Relaxed structures from a DFT study of these cases:
- HfCl4 adsorbed on a full inhibitor layer of butanoic acid (bound by nPrCOOH → C4H7O* + O* + ½ H2; 4.0 per nm²) on bare W(110)
- the reaction [C4H7O]* + HfCl4 → Cl* + [C4H7O]HfCl3* at a full inhibitor layer of butanoic acid (bound by nPrCOOH → C4H7O* + O* + ½ H2; 4.0 per nm²) on bare W(110)
- the reaction HfCl4 → HfCl3* + Cl* at a full inhibitor layer of butanoic acid (bound by nPrCOOH → C4H7O* + O* + ½ H2; 4.0 per nm²) on bare W(110)
- HfCl4 adsorbed on a full inhibitor layer of butanoic acid (bound by nPrCOOH → C4H7O* + O* + ½ H2; 4.0 per nm²), less one molecule per cell, on bare W(110)
- the reaction HfCl4 → HfCl3* + Cl* at a full inhibitor layer of butanoic acid (bound by nPrCOOH → C4H7O* + O* + ½ H2; 4.0 per nm²), less one molecule per cell, on bare W(110)

They can include metastable forms and reference structures, such as a clean host or a free molecule. Learned potentials proposed many of the starting structures, and made any amorphous part.

A slab (C24Cl4H42HfO12W84), relaxed in r2SCAN+rVV10 with the first 42 atoms held:
167
Lattice="12.9382 0 0 -5.9863 11.47 0 0 0 27.5" pbc="T T F"
W 3.862 0.273 6
W 11.586 0.819 6
W 6.373 1.365 6
W 1.159 1.912 6
W 8.883 2.458 6
W 3.669 3.004 6
W -1.545 3.55 6
W 6.179 4.096 6
W 0.965 4.643 6
W 8.69 5.189 6
W 3.476 5.735 6
W -1.738 6.281 6
W 5.986 6.827 6
W 0.772 7.374 6
W 8.497 7.92 6
W 3.283 8.466 6
W -1.931 9.012 6
W 5.793 9.558 6
W 0.579 10.104 6
W -4.635 10.651 6
W 3.09 11.197 6
W 0 0 8.235
W 7.724 0.546 8.235
W 2.51 1.092 8.235
W 10.235 1.639 8.235
W 5.021 2.185 8.235
W -0.193 2.731 8.235
W 7.531 3.277 8.235
W 2.317 3.823 8.235
W 10.042 4.37 8.235
W 4.828 4.916 8.235
W -0.386 5.462 8.235
W 7.338 6.008 8.235
W 2.124 6.554 8.235
W -3.09 7.101 8.235
W 4.635 7.647 8.235
W -0.579 8.193 8.235
W 7.145 8.739 8.235
W 1.931 9.285 8.235
W -3.283 9.832 8.235
W 4.441 10.378 8.235
W -0.772 10.924 8.235
W -1.543 3.538 10.44
W -4.667 10.657 10.449
W 3.868 0.28 10.503
W 11.585 0.815 10.493
W 6.359 1.363 10.508
W 1.156 1.893 10.458
W 8.87 2.439 10.499
W 3.682 3.008 10.492
W 6.195 4.098 10.503
W 0.969 4.627 10.467
W 8.69 5.166 10.469
W 3.51 5.738 10.473
W -1.747 6.259 10.456
W 5.995 6.818 10.493
W 0.77 7.396 10.467
W 8.483 7.898 10.482
W 3.238 8.474 10.467
W -1.955 9.029 10.456
W 5.789 9.541 10.475
W 0.571 10.089 10.502
W 3.065 11.175 10.47
W 10.2 1.599 12.569
W 2.305 3.774 12.573
W -0.388 5.511 12.589
W -3.02 7.097 12.6
W -3.416 9.763 12.593
W -0.845 10.87 12.644
W 0.094 0.066 12.714
W 7.636 0.429 12.731
W 2.524 1.049 12.729
W 5.047 2.237 12.746
W -0.267 2.722 12.705
W 7.621 3.289 12.73
W 10.091 4.277 12.69
W 4.841 4.949 12.749
W 7.287 6.002 12.742
W 2.117 6.463 12.693
W 4.559 7.7 12.689
W -0.588 8.098 12.683
W 7.092 8.795 12.722
W 4.511 10.348 12.697
W 1.934 9.269 12.859
O -1.169 4.135 13.901
O 3.057 5.116 13.858
O 3.016 7.821 13.925
O 4.288 0.788 14.032
O 6.792 1.799 14.043
O 9.199 5.709 14.004
O 6.144 10.206 13.965
O 9.414 0.38 14.068
O 1.472 2.535 14.128
O -1.92 9.712 14.071
C 0.59 6.842 14.213
C -2.482 8.418 14.188
C 0.753 1.325 14.307
C 8.286 4.623 14.284
C 5.655 6.893 14.303
O 6.998 7.371 14.284
O 0.593 8.291 14.318
C 2.944 10.518 14.332
Cl 4.882 3.547 15.012
H 0.6 5.132 15.47
C 0.397 6.203 15.567
C -2.836 8.171 15.629
H 4.236 6.174 15.716
C 5.276 6.503 15.703
H -3.305 7.191 15.725
H -4.688 9.271 15.663
H 12.743 0.244 15.849
C 0.541 1.047 15.764
Hf 5.528 1.124 15.756
C 8.212 4.553 15.778
C 2.978 10.223 15.797
H 10.365 4.637 15.944
H -0.651 6.287 15.885
H 2.984 9.134 15.896
H 5.879 5.649 16.022
H -0.77 2.723 16.139
H 7.408 3.892 16.089
H 7.977 5.563 16.141
H -3.27 10.227 16.088
H 1.484 0.661 16.172
H 9.68 3.038 16.193
H -1.897 8.149 16.197
C -3.744 9.252 16.222
H 2.022 10.535 16.229
H 2.332 6.808 16.287
H 5.065 10.491 16.269
C 9.534 4.102 16.412
H 10.082 0.474 16.46
H 0.921 3.017 16.514
H 4.788 8.429 16.513
Cl -0.384 10.359 16.486
C 0.125 2.271 16.58
H 6.494 8.049 16.578
C 4.097 10.862 16.616
C 1.3 6.798 16.65
C 5.496 7.627 16.714
H 1.018 7.841 16.818
Cl 3.749 1.61 17.244
Cl 7.34 1.672 17.181
C -4.008 9.016 17.701
H 1.574 4.984 17.812
C 9.551 4.348 17.913
C 1.198 6.002 17.944
H 8.484 8.033 17.875
C -0.12 1.907 18.036
H 11.962 1.237 18.136
H 9.482 5.418 18.13
C 5.337 7.111 18.137
H -4.693 9.767 18.101
C 3.891 10.555 18.095
H 0.16 5.933 18.281
H 6.057 6.314 18.344
H 4.337 6.698 18.298
H -3.079 9.071 18.274
H 3.775 9.482 18.262
H 8.715 3.851 18.407
H 10.474 3.976 18.36
H 0.754 1.408 18.463
H 2.988 11.045 18.464
H -0.318 2.797 18.637
H 1.775 6.469 18.744
H 4.733 10.895 18.701
H 5.496 7.904 18.869

A slab (C24Cl4H42HfO12W84), relaxed in r2SCAN+rVV10 with the first 42 atoms held:
167
Lattice="12.9382 0 0 -5.9863 11.47 0 0 0 27.5" pbc="T T F"
W 3.862 0.273 6
W 11.586 0.819 6
W 6.373 1.365 6
W 1.159 1.912 6
W 8.883 2.458 6
W 3.669 3.004 6
W -1.545 3.55 6
W 6.179 4.096 6
W 0.965 4.643 6
W 8.69 5.189 6
W 3.476 5.735 6
W -1.738 6.281 6
W 5.986 6.827 6
W 0.772 7.374 6
W 8.497 7.92 6
W 3.283 8.466 6
W -1.931 9.012 6
W 5.793 9.558 6
W 0.579 10.104 6
W -4.635 10.651 6
W 3.09 11.197 6
W 0 0 8.235
W 7.724 0.546 8.235
W 2.51 1.092 8.235
W 10.235 1.639 8.235
W 5.021 2.185 8.235
W -0.193 2.731 8.235
W 7.531 3.277 8.235
W 2.317 3.823 8.235
W 10.042 4.37 8.235
W 4.828 4.916 8.235
W -0.386 5.462 8.235
W 7.338 6.008 8.235
W 2.124 6.554 8.235
W -3.09 7.101 8.235
W 4.635 7.647 8.235
W -0.579 8.193 8.235
W 7.145 8.739 8.235
W 1.931 9.285 8.235
W -3.283 9.832 8.235
W 4.441 10.378 8.235
W -0.772 10.924 8.235
W -1.544 3.536 10.443
W 3.869 0.282 10.502
W 11.584 0.814 10.492
W 6.36 1.363 10.51
W 1.154 1.894 10.458
W 8.869 2.44 10.5
W 3.682 3.007 10.493
W 6.195 4.099 10.505
W 0.968 4.626 10.466
W 8.689 5.166 10.47
W 3.509 5.737 10.472
W -1.747 6.259 10.457
W 5.995 6.818 10.49
W 0.77 7.397 10.466
W 8.484 7.898 10.481
W 3.239 8.472 10.464
W -1.955 9.03 10.455
W 5.789 9.541 10.474
W 0.57 10.089 10.503
W -4.664 10.658 10.45
W 3.065 11.174 10.47
W 10.197 1.594 12.573
W 2.301 3.772 12.574
W -0.387 5.509 12.589
W -3.02 7.099 12.6
W -3.409 9.762 12.593
W -0.843 10.873 12.645
W 0.09 0.066 12.707
W 7.637 0.43 12.73
W 2.526 1.047 12.73
W 5.046 2.237 12.744
W -0.269 2.721 12.711
W 7.628 3.288 12.733
W 10.091 4.276 12.691
W 4.835 4.945 12.748
W 7.286 6.008 12.743
W 2.118 6.462 12.689
W 4.573 7.689 12.687
W -0.588 8.097 12.683
W 7.1 8.796 12.722
W 4.513 10.343 12.692
W 1.938 9.267 12.861
O -1.172 4.133 13.904
O 3.054 5.116 13.857
O 3.019 7.812 13.918
O 4.292 0.793 14.039
O 6.794 1.803 14.042
O 9.198 5.711 14.002
O 6.142 10.206 13.96
O 9.424 0.359 14.074
O 1.453 2.544 14.134
O -1.909 9.71 14.071
C 0.588 6.843 14.209
C -2.474 8.417 14.19
C 0.784 1.301 14.3
C 8.269 4.637 14.286
C 5.67 6.959 14.327
O 7.021 7.383 14.297
O 0.598 8.29 14.318
C 2.953 10.5 14.334
Cl 4.885 3.563 15.017
H 0.606 5.127 15.451
C 0.388 6.194 15.557
C -2.818 8.175 15.635
H 4.202 6.367 15.739
C 5.273 6.575 15.723
H -3.283 7.194 15.74
H -4.692 9.23 15.715
H 0.122 0.018 15.838
C 0.608 0.993 15.751
Hf 5.544 1.139 15.759
C 8.175 4.594 15.78
C 3.014 10.168 15.792
H -0.665 6.261 15.863
H 3.172 9.087 15.858
H 10.327 4.698 15.976
H 5.774 5.65 16.019
H -3.284 10.24 16.032
H 11.738 2.104 16.111
H 7.374 3.93 16.093
H 7.924 5.608 16.119
H 1.606 0.904 16.196
H 9.647 3.102 16.249
H -1.874 8.158 16.193
C -3.723 9.259 16.228
H 2.016 10.325 16.216
H 2.306 6.806 16.306
H 5.042 10.687 16.33
H 0.269 3.035 16.351
C 9.491 4.168 16.442
H 9.878 0.532 16.509
C -0.184 2.054 16.517
H 5.149 8.581 16.515
Cl -0.376 10.374 16.489
C 1.271 6.783 16.658
H 6.718 7.833 16.692
C 4.023 10.927 16.65
C 5.645 7.639 16.755
H 0.98 7.82 16.84
Cl 7.368 1.681 17.166
Cl 3.811 1.648 17.292
C -3.907 9.083 17.728
H 1.532 4.943 17.779
C 9.479 4.446 17.938
C 1.162 5.96 17.934
C -0.208 1.736 18.005
H 8.634 8.093 17.97
H 9.378 5.518 18.131
H -4.6 9.828 18.126
C 3.805 10.576 18.117
H 12.314 0.743 18.183
C 5.288 7.172 18.159
H -2.954 9.201 18.249
H 0.122 5.89 18.266
H 4.213 6.998 18.257
H 3.878 9.5 18.282
H 0.803 1.753 18.418
H 8.648 3.936 18.429
H 10.405 4.111 18.407
H 5.794 6.232 18.395
H 2.81 10.893 18.435
H -0.813 2.456 18.558
H 1.738 6.405 18.747
H 4.534 11.065 18.765
H 5.58 7.908 18.91

A slab (C24H42O12W84), relaxed in r2SCAN+rVV10 with the first 42 atoms held:
162
Lattice="12.9382 0 0 -5.9863 11.47 0 0 0 27.5" pbc="T T F"
W 3.862 0.273 6
W 11.586 0.819 6
W 6.373 1.365 6
W 1.159 1.912 6
W 8.883 2.458 6
W 3.669 3.004 6
W -1.545 3.55 6
W 6.179 4.096 6
W 0.965 4.643 6
W 8.69 5.189 6
W 3.476 5.735 6
W -1.738 6.281 6
W 5.986 6.827 6
W 0.772 7.374 6
W 8.497 7.92 6
W 3.283 8.466 6
W -1.931 9.012 6
W 5.793 9.558 6
W 0.579 10.104 6
W -4.635 10.651 6
W 3.09 11.197 6
W 0 0 8.235
W 7.724 0.546 8.235
W 2.51 1.092 8.235
W 10.235 1.639 8.235
W 5.021 2.185 8.235
W -0.193 2.731 8.235
W 7.531 3.277 8.235
W 2.317 3.823 8.235
W 10.042 4.37 8.235
W 4.828 4.916 8.235
W -0.386 5.462 8.235
W 7.338 6.008 8.235
W 2.124 6.554 8.235
W -3.09 7.101 8.235
W 4.635 7.647 8.235
W -0.579 8.193 8.235
W 7.145 8.739 8.235
W 1.931 9.285 8.235
W -3.283 9.832 8.235
W 4.441 10.378 8.235
W -0.772 10.924 8.235
W -1.548 3.552 10.412
W 3.866 0.258 10.499
W 11.582 0.815 10.481
W 6.361 1.355 10.48
W 1.174 1.908 10.495
W 8.869 2.454 10.477
W 3.658 2.99 10.515
W 6.175 4.091 10.471
W 0.965 4.614 10.478
W 8.692 5.181 10.456
W 3.497 5.736 10.458
W -1.753 6.264 10.474
W 6.009 6.846 10.46
W 0.779 7.375 10.503
W 8.484 7.895 10.49
W 3.239 8.485 10.471
W -1.954 9.013 10.469
W 5.78 9.538 10.489
W 0.573 10.081 10.509
W -4.667 10.652 10.465
W 3.059 11.179 10.476
W 10.201 1.602 12.545
W 0.061 0.04 12.637
W 4.875 4.968 12.593
W -0.358 5.466 12.613
W -3.404 9.724 12.637
W 7.605 0.484 12.731
W 5.109 2.183 12.721
W -0.3 2.721 12.693
W 7.618 3.354 12.677
W 2.407 3.801 12.75
W 10.105 4.307 12.682
W 7.252 6.015 12.7
W 2.105 6.429 12.693
W -3.056 7.058 12.657
W 4.498 7.651 12.69
W -0.643 8.087 12.719
W 7.073 8.785 12.737
W 4.476 10.36 12.712
W -0.849 10.881 12.674
W 2.493 0.99 12.762
W 1.882 9.293 12.864
O 4.267 0.757 13.883
O 6.799 1.955 13.933
O 4.143 3.621 13.871
O -1.198 4.131 13.927
O 2.974 7.829 13.923
O 6.121 10.2 13.947
O 9.384 0.392 14.049
O -1.897 9.717 14.138
C 0.767 1.681 14.228
O 9.29 5.668 14.168
C 5.585 6.65 14.215
C 0.592 6.835 14.233
C -2.44 8.41 14.247
O 2.054 2.325 14.253
C 8.362 4.605 14.256
O 6.86 7.316 14.289
O 0.58 8.289 14.331
C 2.801 10.578 14.32
H 0.484 5.147 15.521
H 4.176 5.663 15.472
H 12.488 0.564 15.591
C 0.434 1.208 15.62
C 5.164 6.124 15.563
C 0.316 6.224 15.589
H -4.714 9.099 15.63
H 9.684 2.68 15.661
C 8.177 4.21 15.695
C -2.773 8.167 15.697
H 7.323 3.531 15.769
H -3.126 7.142 15.823
C 2.707 10.368 15.801
H 5.844 5.33 15.889
H -0.742 6.35 15.856
H 1.265 0.595 15.993
H 2.462 9.314 15.958
H -0.651 2.964 16.236
H 10.264 4.231 16.24
C -3.81 9.151 16.247
H -3.421 10.169 16.153
H 4.819 10.211 16.195
H 1.845 10.942 16.172
C 9.418 3.539 16.29
H 7.944 5.114 16.275
H -1.84 8.274 16.267
H 2.235 6.765 16.402
H 4.341 7.938 16.365
H 10.149 0.346 16.46
C 0.202 2.374 16.585
H 1.076 3.032 16.551
C 5.128 7.225 16.627
H 6.072 7.777 16.605
C 3.956 10.75 16.598
C 1.184 6.812 16.703
H 0.941 7.871 16.823
C 9.18 3.082 17.722
C -4.16 8.853 17.697
H 8.357 2.364 17.769
H 8.376 7.841 17.803
H 1.276 5.028 17.938
C -0.026 1.883 18.007
C 0.968 6.074 18.017
C 4.893 6.643 18.013
H 12.059 1.201 18.054
H 10.068 2.604 18.137
H 3.95 6.092 18.057
H -4.914 9.55 18.07
C 3.775 10.442 18.077
H 3.531 9.387 18.229
H 5.692 5.946 18.282
H -0.088 6.084 18.302
H -3.282 8.931 18.343
H 0.848 1.34 18.378
H 8.921 3.926 18.367
H 2.962 11.033 18.505
H 4.682 10.659 18.646
H -0.221 2.711 18.691
H 1.536 6.53 18.83
H 4.863 7.423 18.776

A slab (C24Cl4H42HfO12W84), relaxed in r2SCAN+rVV10 with the first 42 atoms held:
167
Lattice="12.9382 0 0 -5.9863 11.47 0 0 0 27.5" pbc="T T F"
W 3.862 0.273 6
W 11.586 0.819 6
W 6.373 1.365 6
W 1.159 1.912 6
W 8.883 2.458 6
W 3.669 3.004 6
W -1.545 3.55 6
W 6.179 4.096 6
W 0.965 4.643 6
W 8.69 5.189 6
W 3.476 5.735 6
W -1.738 6.281 6
W 5.986 6.827 6
W 0.772 7.374 6
W 8.497 7.92 6
W 3.283 8.466 6
W -1.931 9.012 6
W 5.793 9.558 6
W 0.579 10.104 6
W -4.635 10.651 6
W 3.09 11.197 6
W 0 0 8.235
W 7.724 0.546 8.235
W 2.51 1.092 8.235
W 10.235 1.639 8.235
W 5.021 2.185 8.235
W -0.193 2.731 8.235
W 7.531 3.277 8.235
W 2.317 3.823 8.235
W 10.042 4.37 8.235
W 4.828 4.916 8.235
W -0.386 5.462 8.235
W 7.338 6.008 8.235
W 2.124 6.554 8.235
W -3.09 7.101 8.235
W 4.635 7.647 8.235
W -0.579 8.193 8.235
W 7.145 8.739 8.235
W 1.931 9.285 8.235
W -3.283 9.832 8.235
W 4.441 10.378 8.235
W -0.772 10.924 8.235
W -1.552 3.559 10.401
W 8.691 5.183 10.449
W 3.848 0.263 10.545
W 11.58 0.825 10.471
W 6.363 1.351 10.467
W 1.179 1.916 10.495
W 8.869 2.447 10.472
W 3.656 2.989 10.532
W 6.176 4.085 10.483
W 0.971 4.61 10.485
W 3.502 5.723 10.467
W -1.74 6.266 10.461
W 6.006 6.842 10.456
W 0.788 7.372 10.487
W 8.488 7.904 10.484
W 3.24 8.482 10.462
W -1.94 9.021 10.457
W 5.78 9.542 10.461
W 0.561 10.082 10.527
W -4.661 10.658 10.483
W 3.05 11.178 10.466
W 10.2 1.602 12.538
W -0.024 0.054 12.609
W 4.886 4.96 12.632
W -0.345 5.493 12.608
W -3.057 7.107 12.616
W 7.614 0.483 12.733
W 5.113 2.148 12.702
W -0.223 2.746 12.705
W 7.653 3.346 12.675
W 10.124 4.295 12.658
W 7.257 6.003 12.69
W 2.125 6.4 12.693
W 4.497 7.642 12.674
W -0.606 8.096 12.699
W 7.037 8.781 12.692
W -3.455 9.72 12.703
W 4.454 10.364 12.686
W -0.865 10.911 12.68
W 2.406 3.786 12.79
W 2.439 1.031 12.875
W 1.89 9.276 12.864
O 6.802 1.98 13.907
O -1.238 4.181 13.906
O 2.993 7.796 13.915
O 6.09 10.199 13.913
O 9.334 0.362 14.035
O 4.221 3.557 14.035
O 4.289 0.87 14.096
O 9.248 5.727 14.071
O -1.675 9.581 14.081
C 8.344 4.644 14.23
C 5.607 6.704 14.219
C 0.623 6.82 14.234
O 6.898 7.341 14.237
C -2.34 8.34 14.231
O 0.62 8.265 14.316
C 2.974 10.421 14.308
C 0.659 2.094 14.428
O 2.038 2.398 14.53
Cl -4.107 10.883 14.703
H 11.915 1.332 15.431
H 0.85 5.19 15.574
C 0.417 6.193 15.6
H 4.086 6.209 15.587
C 5.172 6.324 15.606
C -0.015 1.671 15.697
C 8.109 4.419 15.689
H -2.493 6.838 15.689
C -2.412 7.927 15.677
Hf 3.891 2.235 15.789
H 7.286 3.717 15.809
H -0.648 6.046 15.804
C 3.141 10.155 15.766
H 5.572 5.352 15.912
H 3.069 9.074 15.912
H 9.664 2.959 16.002
H 8.445 8.361 16.023
H 0.493 0.811 16.143
H 7.798 5.377 16.129
H -1.448 8.19 16.129
H 4.144 10.473 16.083
H 10.162 4.612 16.316
H 5.282 8.371 16.271
H 1.089 10.573 16.256
H 8.147 0.477 16.424
H -0.761 3.564 16.412
C 9.335 3.906 16.448
H 2.123 6.988 16.637
C 5.572 7.382 16.641
C -3.542 8.475 16.551
C 2.084 10.872 16.606
H 6.661 7.4 16.726
H 0.716 8.029 16.694
H -3.392 9.539 16.734
C -0.115 2.76 16.771
C 1.035 6.985 16.752
Cl 5.949 2.008 16.869
H 0.87 3.191 16.95
Cl 3.199 4.159 16.977
Cl 2.86 0.78 17.345
H 9.214 6.665 17.736
H 11.314 1.691 17.911
C 9.022 3.72 17.928
C -3.584 7.739 17.883
H 3.869 7.133 17.97
C 4.96 7.116 18.008
C -0.647 2.158 18.064
H 8.303 2.914 18.078
C 0.637 6.394 18.097
C 2.236 10.579 18.09
H 0.957 5.354 18.184
H -0.449 6.422 18.224
H 2.15 9.508 18.29
H 0.037 1.393 18.438
H 8.586 4.628 18.353
H 5.254 6.135 18.387
H -2.652 7.877 18.438
H 9.92 3.486 18.497
H 8.538 8.103 18.509
H 3.213 10.905 18.457
H 5.282 7.87 18.73
H 1.469 11.095 18.671
H -0.753 2.919 18.838
H 1.084 6.951 18.923

A slab (C24Cl4H42HfO12W84), relaxed in r2SCAN+rVV10 with the first 42 atoms held:
167
Lattice="12.9382 0 0 -5.9863 11.47 0 0 0 27.5" pbc="T T F"
W 3.862 0.273 6
W 11.586 0.819 6
W 6.373 1.365 6
W 1.159 1.912 6
W 8.883 2.458 6
W 3.669 3.004 6
W -1.545 3.55 6
W 6.179 4.096 6
W 0.965 4.643 6
W 8.69 5.189 6
W 3.476 5.735 6
W -1.738 6.281 6
W 5.986 6.827 6
W 0.772 7.374 6
W 8.497 7.92 6
W 3.283 8.466 6
W -1.931 9.012 6
W 5.793 9.558 6
W 0.579 10.104 6
W -4.635 10.651 6
W 3.09 11.197 6
W 0 0 8.235
W 7.724 0.546 8.235
W 2.51 1.092 8.235
W 10.235 1.639 8.235
W 5.021 2.185 8.235
W -0.193 2.731 8.235
W 7.531 3.277 8.235
W 2.317 3.823 8.235
W 10.042 4.37 8.235
W 4.828 4.916 8.235
W -0.386 5.462 8.235
W 7.338 6.008 8.235
W 2.124 6.554 8.235
W -3.09 7.101 8.235
W 4.635 7.647 8.235
W -0.579 8.193 8.235
W 7.145 8.739 8.235
W 1.931 9.285 8.235
W -3.283 9.832 8.235
W 4.441 10.378 8.235
W -0.772 10.924 8.235
W -1.559 3.563 10.402
W 8.677 5.19 10.446
W 3.874 0.275 10.516
W 11.587 0.82 10.483
W 6.361 1.353 10.487
W 1.165 1.897 10.462
W 8.874 2.451 10.469
W 3.677 2.998 10.53
W 6.18 4.103 10.495
W 0.967 4.626 10.474
W 3.503 5.732 10.473
W -1.742 6.282 10.469
W 5.989 6.82 10.493
W 0.782 7.389 10.451
W 8.486 7.911 10.487
W 3.246 8.473 10.456
W -1.949 9.033 10.464
W 5.796 9.542 10.48
W 0.569 10.075 10.501
W -4.642 10.66 10.479
W 3.068 11.171 10.475
W 10.212 1.614 12.547
W 7.631 3.339 12.648
W 2.286 3.763 12.636
W 10.086 4.32 12.648
W -0.381 5.505 12.611
W -3.099 7.125 12.571
W 0.109 0.079 12.653
W 7.624 0.453 12.697
W -0.317 2.746 12.673
W 7.249 6.037 12.734
W 2.115 6.469 12.67
W 4.587 7.695 12.685
W -0.617 8.091 12.724
W 7.148 8.82 12.745
W -3.335 9.741 12.696
W 4.543 10.342 12.7
W -0.829 10.877 12.698
W 2.505 1.068 12.772
W 5.121 2.222 12.789
W 4.832 4.924 12.781
W 1.926 9.258 12.825
O 6.909 1.893 13.87
O -1.231 4.167 13.907
O 3.03 5.154 13.867
O 3.03 7.822 13.895
O 9.421 0.378 14.026
O 9.18 5.729 14.026
O 6.157 10.257 13.951
O 4.358 0.779 14.066
C 0.731 1.752 14.231
C 8.328 4.605 14.226
C 0.603 6.888 14.222
C -2.17 8.495 14.241
O 2.037 2.361 14.283
C 5.671 6.968 14.33
O 7.013 7.395 14.318
O 0.645 8.322 14.342
C 2.896 10.541 14.281
O -1.961 9.929 14.384
Cl 4.94 3.566 14.864
H 0.698 5.123 15.397
H 12.161 0.926 15.464
H -2.799 6.863 15.465
C 0.232 1.328 15.588
C 0.487 6.185 15.555
C -2.53 7.911 15.579
C 8.213 4.323 15.691
H 4.257 6.18 15.713
C 5.28 6.555 15.718
H 8.392 8.656 15.713
C 2.839 10.236 15.746
H 7.437 3.573 15.845
H 2.971 9.155 15.841
H 9.847 2.928 15.858
H -0.542 6.235 15.929
Hf -1.24 11.402 15.942
H 0.842 0.511 15.988
H 5.918 5.727 16.045
H 1.816 10.419 16.094
H -0.474 3.259 16.224
H 10.307 4.593 16.157
H 7.886 5.248 16.186
H -1.627 7.927 16.192
C 9.518 3.857 16.342
H 2.462 6.603 16.287
C -3.643 8.636 16.33
H 4.835 10.749 16.382
H 9.668 0.601 16.493
H 4.719 8.49 16.47
H -3.376 9.684 16.506
C 0.198 2.48 16.595
C 1.432 6.734 16.624
H 6.427 8.145 16.613
Cl 6.529 1.239 16.685
H 1.195 2.923 16.66
C 5.433 7.704 16.718
H 1.266 7.806 16.73
C 3.802 10.995 16.652
Cl 3.088 0.872 17.238
Cl -0.528 9.663 17.375
H 8.682 6.945 17.534
C -3.918 7.976 17.672
C 9.331 3.645 17.838
H 11.682 1.555 17.908
H 1.417 4.966 17.888
C -0.256 1.992 17.963
H 8.594 2.863 18.035
C 1.208 6.036 17.957
C 5.226 7.216 18.144
C 3.525 10.662 18.112
H 8.248 8.509 18.23
H 0.418 1.224 18.349
H 10.267 3.357 18.316
H 8.979 4.561 18.319
H 0.171 6.153 18.287
H 4.231 6.783 18.273
H -3.014 7.953 18.286
H 3.58 9.585 18.288
H 5.956 6.443 18.4
H 2.522 10.99 18.396
H -0.284 2.807 18.689
H 1.849 6.453 18.737
H 4.242 11.147 18.777
H 5.335 8.029 18.864

A slab (C24Cl4H42HfO12W84), relaxed in r2SCAN+rVV10 with the first 42 atoms held:
167
Lattice="12.9382 0 0 -5.9863 11.47 0 0 0 27.5" pbc="T T F"
W 3.862 0.273 6
W 11.586 0.819 6
W 6.373 1.365 6
W 1.159 1.912 6
W 8.883 2.458 6
W 3.669 3.004 6
W -1.545 3.55 6
W 6.179 4.096 6
W 0.965 4.643 6
W 8.69 5.189 6
W 3.476 5.735 6
W -1.738 6.281 6
W 5.986 6.827 6
W 0.772 7.374 6
W 8.497 7.92 6
W 3.283 8.466 6
W -1.931 9.012 6
W 5.793 9.558 6
W 0.579 10.104 6
W -4.635 10.651 6
W 3.09 11.197 6
W 0 0 8.235
W 7.724 0.546 8.235
W 2.51 1.092 8.235
W 10.235 1.639 8.235
W 5.021 2.185 8.235
W -0.193 2.731 8.235
W 7.531 3.277 8.235
W 2.317 3.823 8.235
W 10.042 4.37 8.235
W 4.828 4.916 8.235
W -0.386 5.462 8.235
W 7.338 6.008 8.235
W 2.124 6.554 8.235
W -3.09 7.101 8.235
W 4.635 7.647 8.235
W -0.579 8.193 8.235
W 7.145 8.739 8.235
W 1.931 9.285 8.235
W -3.283 9.832 8.235
W 4.441 10.378 8.235
W -0.772 10.924 8.235
W -1.544 3.548 10.432
W 0.783 7.391 10.445
W 3.864 0.284 10.518
W 11.583 0.815 10.491
W 6.354 1.352 10.494
W 1.151 1.894 10.452
W 8.88 2.446 10.476
W 3.681 3.005 10.506
W 6.186 4.103 10.497
W 0.97 4.627 10.468
W 8.69 5.179 10.451
W 3.509 5.735 10.466
W -1.737 6.278 10.473
W 5.993 6.817 10.489
W 8.488 7.908 10.48
W 3.244 8.473 10.455
W -1.949 9.034 10.467
W 5.796 9.541 10.478
W 0.563 10.079 10.505
W -4.646 10.651 10.476
W 3.064 11.17 10.478
W 10.191 1.601 12.561
W 7.63 3.323 12.648
W 2.29 3.77 12.58
W -0.389 5.522 12.603
W -3.104 7.125 12.563
W 0.096 0.055 12.694
W 7.596 0.457 12.708
W 2.525 1.052 12.726
W -0.275 2.73 12.682
W 10.092 4.303 12.669
W 7.264 6.028 12.741
W 2.118 6.473 12.662
W 4.597 7.683 12.679
W -0.612 8.103 12.73
W 7.146 8.802 12.749
W -3.338 9.728 12.689
W 4.534 10.336 12.691
W -0.847 10.888 12.711
W 5.073 2.252 12.79
W 4.828 4.929 12.777
W 1.94 9.258 12.827
O 6.869 1.901 13.867
O -1.175 4.135 13.895
O 3.016 5.135 13.852
O 3.035 7.815 13.89
O 9.19 5.712 14.022
O 6.136 10.207 13.966
O 9.441 0.36 14.06
O 4.25 0.822 14.052
O 1.45 2.508 14.148
C 8.303 4.606 14.228
C 0.609 6.87 14.217
C -2.145 8.503 14.235
C 0.628 1.363 14.285
C 5.665 6.976 14.339
O 7.015 7.377 14.325
O 0.652 8.307 14.346
C 2.871 10.551 14.293
O -1.993 9.948 14.393
Cl 4.92 3.581 14.882
H 0.801 5.11 15.385
H -2.713 6.839 15.443
C 0.512 6.154 15.547
H 12.144 0.63 15.642
C -2.477 7.894 15.568
C 0.184 1.115 15.7
C 8.183 4.345 15.697
H 4.229 6.234 15.724
C 5.265 6.574 15.727
H 8.419 8.549 15.727
C 2.809 10.201 15.75
H 2.997 9.125 15.817
H 9.751 2.88 15.857
H 7.378 3.629 15.862
H -0.523 6.126 15.904
Hf -1.18 11.422 15.893
H 10.292 4.525 16.14
H 5.874 5.725 16.053
H 1.771 10.312 16.084
H 0.851 0.373 16.152
H -0.616 3.057 16.177
H 7.899 5.287 16.185
H -1.569 7.93 16.175
C 9.472 3.826 16.339
H 2.429 6.795 16.276
C -3.61 8.576 16.333
H 4.796 8.539 16.473
H -3.383 9.635 16.498
H 4.761 10.758 16.459
H 9.557 0.579 16.556
C 0.106 2.348 16.596
H 1.073 2.854 16.603
C 1.399 6.754 16.637
H 6.48 8.102 16.634
Cl 6.609 1.22 16.659
C 5.464 7.715 16.728
C 3.715 10.974 16.699
H 1.092 7.784 16.823
Cl 3.14 1.006 17.105
Cl -0.622 9.723 17.439
H 8.801 6.866 17.554
C -3.841 7.911 17.682
C 9.297 3.629 17.838
H 1.703 4.928 17.773
C 1.309 5.937 17.918
H 11.679 1.455 18.026
C -0.287 1.954 18.013
H 8.517 2.894 18.048
C 3.408 10.602 18.144
H 0.271 5.846 18.249
C 5.218 7.24 18.153
H 8.309 8.413 18.246
H 10.22 3.285 18.303
H 9.009 4.566 18.323
H 4.2 6.862 18.274
H -2.931 7.93 18.286
H 3.498 9.525 18.3
H 0.445 1.264 18.441
H 5.902 6.428 18.415
H 2.386 10.889 18.403
H -0.345 2.826 18.666
H 1.872 6.403 18.729
H 4.087 11.1 18.839
H 5.365 8.046 18.874
